Relaxed structures: monolayer Sb2Te3 on Au(111)

The learned potential PET-MAD placed the sheet on the contact. DFT then relaxed the sheet and the contact's outer planes.

The sheet on a slab of the contact (Au36Sb8Te12), relaxed in r2SCAN+rVV10:
56
Lattice="8.5266 0 0 -4.2633 7.3843 0 0 0 31.7442" pbc="T T F"
Au 0 0 7.154
Au 2.842 0 7.154
Au 5.684 0 7.154
Au -1.421 2.461 7.154
Au 1.421 2.461 7.154
Au 4.263 2.461 7.154
Au -2.842 4.923 7.154
Au 0 4.923 7.154
Au 2.842 4.923 7.154
Au 1.421 0.821 9.624
Au 4.263 0.821 9.624
Au 7.106 0.821 9.624
Au 0 3.282 9.624
Au 2.842 3.282 9.624
Au 5.684 3.282 9.624
Au -1.421 5.743 9.624
Au 1.421 5.743 9.624
Au 4.263 5.743 9.624
Au 0 1.641 12.037
Au 2.842 1.641 12.037
Au 5.684 1.641 12.037
Au -1.421 4.102 12.037
Au 1.421 4.102 12.037
Au 4.263 4.102 12.037
Au -2.842 6.564 12.037
Au 0 6.564 12.037
Au 2.842 6.564 12.037
Au 0.002 4.91 14.448
Au 4.265 7.372 14.438
Au 1.435 2.446 14.502
Au 4.266 2.448 14.496
Au 7.097 2.446 14.502
Au 2.853 4.901 14.502
Au 5.678 4.902 14.502
Au -1.417 7.381 14.501
Au 1.421 7.38 14.501
Te 0.038 2.391 17.129
Te -2.074 6.059 17.133
Te 2.153 6.061 17.134
Te 4.303 2.373 17.301
Sb 4.306 7.292 18.804
Sb -2.085 3.614 18.982
Sb 2.163 3.613 18.971
Sb 0.038 7.287 19.004
Te 2.163 1.138 20.917
Te 6.444 1.138 20.919
Te 4.304 4.844 20.911
Te 0.041 4.833 20.976
Sb 4.305 2.37 22.872
Sb -2.086 6.063 22.933
Sb 2.168 6.063 22.941
Sb 0.04 2.377 22.955
Te 2.179 3.6 24.622
Te 6.429 3.6 24.62
Te 0.04 7.302 24.617
Te 4.305 7.293 24.637

The sheet on a slab of the contact (Au45Sb8Te12), relaxed in r2SCAN+rVV10:
65
Lattice="8.5266 0 0 -4.2633 7.3843 0 0 0 34.2311" pbc="T T F"
Au 0 1.641 7.138
Au 2.842 1.641 7.138
Au 5.684 1.641 7.138
Au -1.421 4.102 7.138
Au 1.421 4.102 7.138
Au 4.263 4.102 7.138
Au -2.842 6.564 7.138
Au 0 6.564 7.138
Au 2.842 6.564 7.138
Au 0 0 9.625
Au 2.842 0 9.625
Au 5.684 0 9.625
Au -1.421 2.461 9.625
Au 1.421 2.461 9.625
Au 4.263 2.461 9.625
Au -2.842 4.923 9.625
Au 0 4.923 9.625
Au 2.842 4.923 9.625
Au 1.421 0.821 12.056
Au 4.263 0.821 12.056
Au 7.106 0.821 12.056
Au 0 3.282 12.056
Au 2.842 3.282 12.056
Au 5.684 3.282 12.056
Au -1.421 5.743 12.056
Au 1.421 5.743 12.056
Au 4.263 5.743 12.056
Au 0 1.641 14.481
Au 2.842 1.641 14.481
Au 5.684 1.641 14.481
Au -1.421 4.102 14.481
Au 1.421 4.102 14.481
Au 4.263 4.102 14.481
Au -2.842 6.564 14.481
Au 0 6.564 14.481
Au 2.842 6.564 14.481
Au 1.428 2.459 16.921
Au -2.836 4.921 16.906
Au 4.275 2.453 16.967
Au 7.106 2.454 16.965
Au 0.008 4.928 16.966
Au 2.846 4.928 16.963
Au -1.406 7.38 16.966
Au 1.428 7.382 16.972
Au 4.262 7.381 16.962
Te -0.616 3.634 19.643
Te 3.618 3.636 19.643
Te -2.764 7.349 19.642
Te 1.502 7.333 19.793
Sb -2.758 4.87 21.319
Sb -0.623 1.189 21.486
Sb 3.623 1.187 21.464
Sb 1.497 4.862 21.489
Te 5.765 2.421 23.421
Te -0.638 6.099 23.422
Te 3.642 6.099 23.426
Te 1.502 2.411 23.474
Sb -0.625 3.639 25.439
Sb 1.504 7.333 25.382
Sb 3.629 3.641 25.455
Sb -2.762 7.338 25.457
Te -0.638 1.176 27.129
Te 3.643 1.175 27.133
Te -2.76 4.872 27.145
Te 1.502 4.882 27.128
